Crystal record: Y2VIr2Rh (C2/m)

Y2VIr2Rh was built from Y2VIr3 (R-3m; itself a constructed crystal) by replacing 33.3% of the Ir by Rh in an ordered pattern.

How was it computed?
We optimised the atoms and lattice with plane-wave r2SCAN in VASP, keeping the symmetry. We then ran the hybrid HSE06 (VASP) on the result. For comparison we relaxed it with PBEsol (ABINIT).

Computing times, on virtual CPUs of a shared AMD EPYC server
Method | k-points | One run
r2SCAN (VASP) | 8×8×8 | not given
r2SCAN (GPAW) | 8×8×8 | 5.6 min on 8 CPUs
PBEsol (ABINIT) | 8×8×8 | not given
LAK (VASP) | 8×8×8 | not given
HSE06 (VASP) | 6×6×6 | not given
PBEsol+DMFT (w2dynamics) | 8×8×8 | not given
One run is the wall time to compute the 6-atom cell from scratch, at fixed geometry with those k-points, plus any analysis of its bands, orbitals and charges, which differs between methods. HSE06 (VASP) takes its exact exchange from every second k-point along each axis. DMFT's k-points and times are for primitive cells, which can have fewer atoms, and one run covers its bands and all the iterations of its loop.

HSE06 tends to make a metal's bands too wide and its moments too large, so a GGA is often nearer to measurement. The density of states is a broadened average over interpolated bands, and can be 20% or more from the value at the Fermi level itself.

Where are the atoms?
The crystal is monoclinic (C2/m). Its primitive cell in JSON:
{"lattice_angstrom": [[2.7924, 1.5924, 3.9479], [-2.7924, 1.5924, 3.9479], [0.0, -3.226, 3.9641]], "species": ["V", "Y", "Y", "Rh", "Ir", "Ir"], "fractional": [[0.0, 0.0, 0.0], [0.3729, 0.3729, 0.3713], [0.6271, 0.6271, 0.6287], [0.0, 0.0, 0.5], [0.5, 0.0, 0.0], [0.0, 0.5, 0.0]]}

What is known of its stability?
At 0 K, the machine-learned potential PET-OMAD-S finds no imaginary vibration in a supercell of 48 atoms. Its r2SCAN energy of mixing from Y2VIr3 and Y2VRh3 in the R-3m structure is −5 meV/atom.

What does the calculation predict?
Formation energy (eV/atom): r2SCAN gives −0.868, PBEsol gives −0.766
Volume per atom (Å³): r2SCAN gives 17.73, PBEsol gives 17.30
Density of states within 0.4 eV of E_F (states/eV per atom): r2SCAN gives 0.56, HSE06 gives 0.36, PBEsol gives 0.61

It has no band gap in r2SCAN. It has none in HSE06 either. Dynamical mean-field theory (PBEsol+DMFT in w2dynamics; U = 4.5 eV and J = 0.67 eV on Rh d; U = 4.9 eV and J = 0.64 eV on V d) describes the paramagnet at 600 K. Such results depend on U and J. The paramagnet is a Fermi liquid. It has a mass enhancement of 1.2 and no large unscreened d moment.